Relaxed structures from a DFT study of the Ga vacancy at the Ga core of the 30° Shockley partial in GaAs (F-43m)

They can include metastable forms and reference structures, such as a clean host or a free molecule. Learned potentials proposed many of the starting structures, and made any amorphous part.

The defect in the dipole's cell (As288Ga287, charge +3), relaxed in r2SCAN:
575
Lattice="21.4436 -19.6645 0.9696 20.3312 19.6645 -0.8532 0 0 16.0337" pbc="T T T"
As 12.49 9.408 -0.347
Ga 28.728 10.21 -0.284
As 17.193 6.141 -0.176
Ga 26.453 6.95 -0.176
As 19.482 9.405 -0.169
As 26.424 9.397 -0.204
Ga 14.82 10.222 -0.238
Ga 21.798 10.215 -0.16
As 14.842 12.691 -0.224
Ga 17.175 13.495 -0.156
Ga 24.109 13.483 -0.163
Ga 17.261 3.689 -0.101
Ga 24.218 3.677 -0.051
As 24.153 6.128 -0.131
Ga 19.511 6.95 -0.141
As 21.798 12.671 -0.14
As 24.13 15.937 -0.097
As 17.236 15.955 -0.086
Ga 19.57 16.786 -0.054
As 21.919 2.858 -0.041
As 12.971 -0.454 0.148
As 19.754 -0.404 0.093
As 26.716 -0.418 0.134
Ga 15.217 0.418 0.068
Ga 22.064 0.408 0.096
As 17.572 -3.674 0.22
As 24.553 -3.679 0.244
Ga 19.879 -2.857 0.198
Ga 28.985 0.464 0.151
Ga 12.989 -2.915 0.288
Ga 26.875 -2.874 0.3
As 29.291 -6.948 0.427
Ga 10.73 -6.303 0.463
Ga 31.62 -6.106 0.525
As 10.757 -3.894 0.47
As 31.638 -3.617 0.455
As 8.395 -7.017 0.589
Ga 6.096 -2.9 0.705
Ga 34.003 -2.878 0.796
As 6.132 -0.426 0.844
Ga 3.894 0.447 0.942
As 34.289 -0.418 1.107
As 41.189 -0.412 1.057
Ga 38.896 0.433 1.106
As 4.219 2.887 1.187
Ga 6.583 3.687 1.26
As 6.637 6.144 1.37
Ga 34.549 3.775 1.477
As 34.544 6.211 1.522
Ga 8.981 6.925 1.565
Ga 11.323 10.249 1.634
As 11.427 2.81 1.687
As 32.234 3.048 1.722
As 13.688 6.133 1.731
Ga 29.912 6.989 1.717
As 29.898 9.43 1.706
As 9.576 -0.62 1.759
Ga 32.255 0.657 1.754
Ga 13.743 3.675 1.809
As 27.621 6.148 1.823
Ga 16.013 6.952 1.811
As 15.995 9.412 1.779
As 22.957 9.398 1.842
Ga 18.319 10.221 1.831
Ga 25.265 10.21 1.808
As 25.258 12.66 1.825
As 18.437 2.864 1.929
Ga 20.747 3.679 1.948
Ga 27.669 3.7 1.921
As 20.678 6.132 1.874
Ga 22.988 6.945 1.87
As 18.331 12.68 1.851
Ga 20.652 13.494 1.873
As 20.701 15.952 1.944
Ga 23.019 16.779 1.934
As 25.387 2.858 1.961
Ga 21.048 -15.947 2.147
As 16.288 -0.409 2.126
As 23.259 -0.41 2.113
Ga 11.762 0.397 2.078
Ga 18.59 0.415 2.092
Ga 25.568 0.411 2.137
As 18.73 -16.774 2.175
As 21.111 -13.493 2.239
As 21.057 -3.673 2.21
Ga 16.416 -2.862 2.225
Ga 23.371 -2.863 2.229
As 30.156 -0.392 2.202
Ga 23.434 -12.677 2.255
Ga 16.518 -12.648 2.297
As 16.513 -10.202 2.327
As 23.456 -10.219 2.293
Ga 18.824 -9.391 2.288
Ga 25.782 -9.409 2.343
As 18.799 -6.939 2.277
As 25.777 -6.948 2.326
Ga 14.161 -6.151 2.35
Ga 21.113 -6.127 2.27
As 14.121 -3.698 2.308
As 28.076 -3.669 2.337
Ga 28.102 -6.134 2.406
Ga 9.553 -3.008 2.4
Ga 30.413 -2.856 2.419
As 30.447 -10.261 2.499
Ga 11.878 -9.431 2.462
As 11.864 -6.991 2.489
As 32.782 -6.934 2.567
Ga 7.232 -6.202 2.604
Ga 35.118 -6.141 2.741
As 7.247 -3.757 2.656
Ga 7.484 0.415 2.736
As 35.165 -3.673 2.817
Ga 37.521 -2.881 2.889
As 2.82 -0.419 2.948
Ga 0.537 0.429 2.993
As 37.74 -0.42 3.082
Ga 35.458 0.411 3.242
As 7.794 2.827 3.254
As 35.629 2.894 3.446
Ga 10.169 3.584 3.612
As 10.163 6.07 3.601
Ga 33.384 6.997 3.553
As 31.079 6.203 3.7
Ga 12.49 6.928 3.709
As 12.491 9.406 3.66
Ga 28.733 10.232 3.72
Ga 31.106 3.761 3.832
As 17.188 6.134 3.833
Ga 26.457 6.959 3.83
As 19.484 9.405 3.84
As 26.428 9.409 3.803
Ga 14.819 10.224 3.77
Ga 21.801 10.218 3.849
As 14.84 12.693 3.78
Ga 24.124 13.493 3.845
As 14.929 2.858 3.857
As 28.838 2.88 3.911
Ga 17.253 3.678 3.911
As 24.156 6.133 3.876
Ga 19.508 6.947 3.869
As 21.809 12.677 3.868
Ga 17.17 13.498 3.854
As 17.222 15.957 3.925
As 24.172 15.953 3.911
As 21.921 2.86 3.965
Ga 24.221 3.68 3.953
Ga 19.553 16.78 3.957
As 22.186 -16.776 4.145
As 19.779 -0.41 4.092
Ga 15.063 0.413 4.099
Ga 22.074 0.409 4.091
Ga 17.59 -15.938 4.2
Ga 24.517 -15.949 4.166
As 17.584 -3.682 4.227
Ga 19.888 -2.863 4.204
As 12.736 -0.432 4.2
As 26.773 -0.397 4.16
As 17.652 -13.484 4.283
As 24.587 -13.494 4.263
Ga 19.964 -12.667 4.252
Ga 26.919 -12.685 4.334
As 19.976 -10.211 4.289
Ga 15.356 -9.405 4.344
Ga 22.295 -9.399 4.294
As 15.332 -6.956 4.338
As 22.279 -6.941 4.282
Ga 17.639 -6.135 4.283
Ga 24.602 -6.133 4.316
As 24.554 -3.674 4.251
Ga 12.943 -2.88 4.3
Ga 26.875 -2.853 4.312
Ga 29.098 0.447 4.295
As 13.052 -10.232 4.429
As 26.951 -10.222 4.361
As 29.295 -6.935 4.434
Ga 29.283 -9.412 4.476
Ga 10.671 -6.135 4.48
Ga 31.613 -6.061 4.536
As 10.638 -3.657 4.493
As 31.647 -3.575 4.482
As 8.383 -6.987 4.597
Ga 6.165 -2.904 4.709
Ga 34.001 -2.7 4.779
As 6.403 -0.438 4.807
Ga 4.075 0.42 4.92
As 33.945 -0.226 5.008
As 41.142 -0.419 5.082
Ga 38.859 0.425 5.127
As 4.247 2.876 5.187
Ga 6.597 3.677 5.254
As 6.647 6.139 5.367
Ga 34.427 3.757 5.461
As 34.529 6.203 5.531
Ga 8.987 6.927 5.566
Ga 11.325 10.252 5.636
As 32.242 2.736 5.681
As 11.388 2.787 5.718
As 13.677 6.116 5.743
Ga 29.908 7.003 5.707
As 29.894 9.441 5.707
Ga 13.725 3.651 5.826
As 27.618 6.15 5.826
Ga 16.005 6.942 5.82
As 15.992 9.406 5.785
Ga 18.317 10.218 5.838
Ga 25.263 10.207 5.817
As 25.252 12.655 5.84
As 18.44 2.864 5.934
Ga 27.67 3.697 5.902
As 20.679 6.131 5.881
Ga 22.989 6.943 5.877
As 22.956 9.395 5.851
As 18.332 12.679 5.856
Ga 20.653 13.494 5.878
As 20.704 15.953 5.945
Ga 23.023 16.785 5.93
As 25.381 2.858 5.964
Ga 20.749 3.678 5.953
As 16.31 -0.415 6.075
As 23.227 -0.415 6.117
Ga 18.603 0.414 6.067
Ga 25.528 0.403 6.107
As 18.728 -16.778 6.18
Ga 21.042 -15.945 6.158
As 21.11 -13.49 6.248
As 21.05 -3.678 6.224
Ga 16.417 -2.867 6.219
Ga 23.365 -2.869 6.234
As 30.487 -0.225 6.238
Ga 16.508 -12.662 6.302
Ga 23.431 -12.67 6.265
As 16.506 -10.21 6.341
As 23.457 -10.213 6.301
Ga 18.82 -9.398 6.299
As 18.793 -6.944 6.292
As 25.782 -6.941 6.334
Ga 14.165 -6.155 6.343
Ga 21.109 -6.134 6.28
As 14.123 -3.703 6.286
As 28.093 -3.649 6.334
Ga 11.63 0.386 6.275
Ga 11.878 -9.435 6.432
Ga 25.783 -9.404 6.353
As 11.866 -6.994 6.43
Ga 28.109 -6.117 6.411
Ga 30.389 -2.686 6.393
As 30.45 -10.26 6.502
As 32.784 -6.932 6.56
Ga 7.226 -6.213 6.628
Ga 9.523 -3.006 6.618
Ga 35.112 -6.118 6.729
As 7.224 -3.773 6.704
As 35.155 -3.642 6.778
Ga 37.506 -2.86 6.895
As 2.848 -0.411 6.896
Ga 7.348 0.435 6.935
Ga 0.555 0.429 6.961
Ga 35.314 0.464 6.969
As 37.631 -0.394 7.079
As 9.516 -0.614 7.249
As 7.759 2.853 7.282
As 35.612 2.899 7.403
Ga 33.371 7.018 7.544
Ga 10.149 3.603 7.634
Ga 31.092 3.749 7.58
As 10.155 6.082 7.612
As 31.073 6.198 7.68
Ga 12.487 6.932 7.717
As 12.491 9.409 7.664
Ga 28.726 10.214 7.732
As 17.193 6.14 7.84
Ga 26.453 6.952 7.831
As 19.483 9.404 7.848
As 26.422 9.399 7.813
Ga 14.819 10.231 7.771
As 14.837 12.704 7.773
As 14.95 2.855 7.864
As 28.83 2.873 7.9
Ga 17.262 3.687 7.916
As 24.151 6.128 7.885
Ga 19.512 6.949 7.876
Ga 21.799 10.214 7.857
As 21.799 12.67 7.877
Ga 17.171 13.504 7.855
Ga 24.109 13.483 7.855
As 24.131 15.937 7.921
As 17.228 15.968 7.92
Ga 28.964 0.396 7.997
As 21.913 2.857 7.975
Ga 24.213 3.675 7.954
Ga 19.564 16.79 7.96
As 22.191 -16.777 8.147
As 19.744 -0.407 8.108
As 26.676 -0.42 8.141
Ga 15.219 0.416 8.085
Ga 22.051 0.405 8.103
Ga 24.524 -15.952 8.166
Ga 17.584 -15.945 8.195
As 17.569 -3.676 8.238
Ga 19.876 -2.861 8.214
As 12.972 -0.454 8.165
As 17.648 -13.49 8.288
As 24.589 -13.496 8.263
Ga 19.96 -12.671 8.26
Ga 26.924 -12.696 8.336
As 19.975 -10.216 8.298
Ga 22.293 -9.404 8.303
As 15.318 -6.948 8.35
As 22.276 -6.948 8.291
Ga 17.628 -6.131 8.294
Ga 24.596 -6.141 8.322
As 24.544 -3.686 8.259
Ga 12.989 -2.915 8.306
Ga 26.863 -2.87 8.293
As 13.031 -10.202 8.438
As 26.952 -10.23 8.366
Ga 15.345 -9.399 8.352
As 29.292 -6.943 8.438
As 31.628 -3.601 8.436
Ga 29.283 -9.42 8.481
Ga 10.729 -6.302 8.481
Ga 31.616 -6.087 8.532
As 10.757 -3.893 8.488
As 8.394 -7.013 8.607
Ga 6.097 -2.9 8.723
Ga 33.984 -2.869 8.796
As 6.134 -0.426 8.862
Ga 3.896 0.446 8.961
As 34.253 -0.397 9.053
As 41.156 -0.407 9.07
Ga 38.85 0.431 9.092
As 4.22 2.887 9.205
Ga 6.583 3.686 9.277
Ga 34.531 3.777 9.433
As 6.637 6.143 9.387
Ga 32.168 0.657 9.532
As 34.535 6.211 9.52
Ga 8.982 6.923 9.581
Ga 11.324 10.242 9.645
As 11.428 2.809 9.703
As 32.211 3.041 9.654
As 13.688 6.132 9.746
Ga 29.909 6.985 9.702
As 29.898 9.427 9.717
As 9.578 -0.621 9.777
Ga 13.744 3.675 9.825
As 27.618 6.149 9.833
Ga 16.012 6.953 9.825
As 15.993 9.414 9.789
Ga 18.318 10.222 9.845
Ga 25.265 10.209 9.826
As 25.258 12.659 9.843
As 18.436 2.864 9.947
Ga 27.66 3.7 9.877
As 20.678 6.131 9.892
Ga 22.988 6.944 9.886
As 22.956 9.397 9.86
As 18.329 12.683 9.862
Ga 20.651 13.496 9.888
Ga 23.018 16.781 9.95
As 25.379 2.861 9.971
Ga 20.746 3.678 9.966
As 20.699 15.954 9.956
As 16.289 -0.409 10.145
As 23.228 -0.416 10.126
As 30.116 -0.411 10.134
Ga 11.764 0.396 10.097
Ga 18.59 0.414 10.112
Ga 25.522 0.412 10.118
As 18.722 -16.778 10.181
Ga 21.043 -15.949 10.163
As 21.051 -3.678 10.228
Ga 16.415 -2.863 10.244
Ga 23.364 -2.868 10.242
As 21.108 -13.495 10.254
Ga 16.513 -12.652 10.303
Ga 23.431 -12.679 10.272
As 16.509 -10.206 10.342
As 23.454 -10.222 10.309
Ga 18.82 -9.394 10.304
As 25.774 -6.953 10.341
As 18.795 -6.943 10.295
Ga 21.109 -6.131 10.286
As 14.121 -3.699 10.325
As 28.07 -3.676 10.338
Ga 25.78 -9.413 10.359
Ga 14.16 -6.152 10.367
Ga 28.1 -6.14 10.417
Ga 9.554 -3.009 10.419
Ga 30.405 -2.861 10.396
As 30.447 -10.264 10.512
Ga 11.877 -9.432 10.477
As 11.863 -6.992 10.507
As 32.785 -6.943 10.567
Ga 7.232 -6.203 10.624
Ga 35.123 -6.155 10.747
As 7.248 -3.757 10.674
As 35.171 -3.685 10.806
Ga 7.486 0.415 10.754
Ga 37.522 -2.881 10.903
As 2.811 -0.418 10.962
Ga 0.525 0.43 11
As 37.697 -0.413 11.095
Ga 35.433 0.483 11.098
As 7.795 2.826 11.271
As 35.615 2.921 11.423
Ga 10.17 3.583 11.629
As 10.162 6.068 11.618
Ga 33.392 6.996 11.553
Ga 31.043 3.79 11.695
As 31.077 6.216 11.698
Ga 12.49 6.926 11.725
As 12.491 9.402 11.675
Ga 28.735 10.225 11.736
As 17.186 6.136 11.849
Ga 26.456 6.958 11.842
As 26.43 9.406 11.821
Ga 14.82 10.218 11.784
As 14.842 12.685 11.793
As 14.93 2.859 11.874
As 28.805 2.895 11.908
Ga 17.253 3.679 11.928
As 24.156 6.134 11.894
Ga 19.507 6.948 11.885
As 19.482 9.405 11.855
Ga 21.799 10.218 11.865
As 21.807 12.677 11.884
Ga 17.172 13.493 11.867
Ga 24.123 13.494 11.862
As 17.225 15.955 11.936
As 24.172 15.953 11.926
As 21.922 2.86 11.984
Ga 24.219 3.683 11.965
Ga 19.557 16.781 11.971
As 19.778 -0.41 12.114
As 26.698 -0.421 12.15
Ga 15.064 0.414 12.118
Ga 22.072 0.41 12.115
Ga 28.966 0.463 12.12
As 22.182 -16.777 12.16
Ga 17.602 -15.936 12.204
Ga 24.515 -15.949 12.183
As 17.584 -3.682 12.245
Ga 19.887 -2.863 12.223
As 12.738 -0.432 12.219
As 17.645 -13.484 12.295
As 24.584 -13.496 12.279
Ga 19.961 -12.667 12.266
As 19.973 -10.213 12.305
Ga 22.291 -9.401 12.31
As 22.275 -6.946 12.299
Ga 17.637 -6.134 12.301
Ga 24.596 -6.14 12.33
As 24.547 -3.683 12.268
Ga 12.943 -2.881 12.318
Ga 26.869 -2.877 12.311
Ga 26.917 -12.688 12.35
As 13.052 -10.237 12.444
As 26.949 -10.227 12.377
Ga 15.355 -9.404 12.359
As 15.332 -6.957 12.355
As 29.291 -6.948 12.448
Ga 29.282 -9.423 12.491
Ga 10.671 -6.137 12.498
Ga 31.621 -6.112 12.545
As 10.638 -3.659 12.511
As 31.637 -3.622 12.468
As 8.385 -6.992 12.614
Ga 6.165 -2.903 12.726
Ga 33.999 -2.891 12.813
As 6.402 -0.438 12.822
Ga 4.073 0.419 12.933
As 34.27 -0.414 13.095
As 41.133 -0.417 13.091
Ga 38.853 0.436 13.129
As 4.245 2.875 13.202
Ga 6.596 3.675 13.27
As 6.645 6.136 13.384
Ga 34.545 3.795 13.473
As 34.541 6.222 13.546
Ga 8.986 6.923 13.582
Ga 32.215 0.664 13.651
As 11.387 2.787 13.735
As 32.23 3.047 13.704
Ga 29.909 6.994 13.725
As 29.898 9.432 13.725
Ga 11.326 10.239 13.655
Ga 13.724 3.652 13.844
As 13.675 6.116 13.761
As 27.62 6.152 13.845
Ga 16.004 6.942 13.837
As 15.99 9.405 13.803
Ga 25.263 10.205 13.834
Ga 27.656 3.707 13.919
As 20.679 6.132 13.899
Ga 22.988 6.944 13.895
As 22.955 9.396 13.868
Ga 18.316 10.217 13.855
As 18.331 12.677 13.872
As 25.252 12.654 13.856
Ga 20.653 13.494 13.894
Ga 23.024 16.786 13.945
As 18.442 2.865 13.953
As 25.379 2.859 13.983
Ga 20.75 3.68 13.972
As 20.705 15.952 13.96
As 16.311 -0.414 14.095
As 23.238 -0.414 14.141
Ga 18.604 0.416 14.089
Ga 25.535 0.411 14.141
As 18.721 -16.774 14.195
Ga 21.042 -15.943 14.173
As 21.055 -3.676 14.242
Ga 16.416 -2.866 14.237
As 30.149 -0.407 14.183
As 21.105 -13.49 14.264
Ga 23.428 -12.671 14.282
Ga 16.521 -12.647 14.319
As 23.453 -10.216 14.318
Ga 18.822 -9.391 14.316
As 18.796 -6.94 14.309
Ga 21.11 -6.13 14.298
As 14.123 -3.703 14.303
Ga 23.368 -2.867 14.255
Ga 11.629 0.386 14.292
As 16.511 -10.202 14.357
Ga 11.88 -9.438 14.449
Ga 25.78 -9.41 14.37
As 11.868 -6.999 14.447
As 25.775 -6.95 14.351
Ga 14.165 -6.155 14.36
Ga 28.103 -6.144 14.429
As 28.07 -3.677 14.355
Ga 30.404 -2.875 14.422
As 30.448 -10.265 14.52
As 32.787 -6.948 14.583
Ga 7.227 -6.216 14.645
Ga 9.522 -3.007 14.635
As 7.223 -3.775 14.72
Ga 35.125 -6.161 14.761
As 35.174 -3.692 14.826
Ga 37.526 -2.885 14.919
As 2.849 -0.411 14.908
Ga 0.557 0.43 14.97
Ga 7.347 0.435 14.952
As 37.704 -0.417 15.12
Ga 35.444 0.48 15.164
As 9.515 -0.614 15.265
As 7.758 2.853 15.299
As 35.623 2.918 15.45
As 10.153 6.082 15.63
Ga 33.388 7.02 15.579
Ga 10.148 3.603 15.651
As 31.078 6.221 15.718
Ga 12.486 6.932 15.736
Ga 31.054 3.793 15.759
As 14.95 2.856 15.881
As 28.815 2.896 15.934
As 22.189 -16.777 16.161
Ga 24.523 -15.952 16.181
Ga 17.608 -15.935 16.223
As 17.649 -13.484 16.309
As 24.588 -13.497 16.279
Ga 19.963 -12.667 16.279
As 19.977 -10.213 16.315
Ga 22.294 -9.4 16.32
As 22.279 -6.944 16.308
Ga 17.629 -6.127 16.311
Ga 24.599 -6.137 16.341
Ga 26.923 -12.697 16.352
As 26.951 -10.232 16.384
Ga 15.347 -9.395 16.371
As 15.32 -6.946 16.366
As 13.035 -10.203 16.456
Ga 29.283 -9.424 16.5
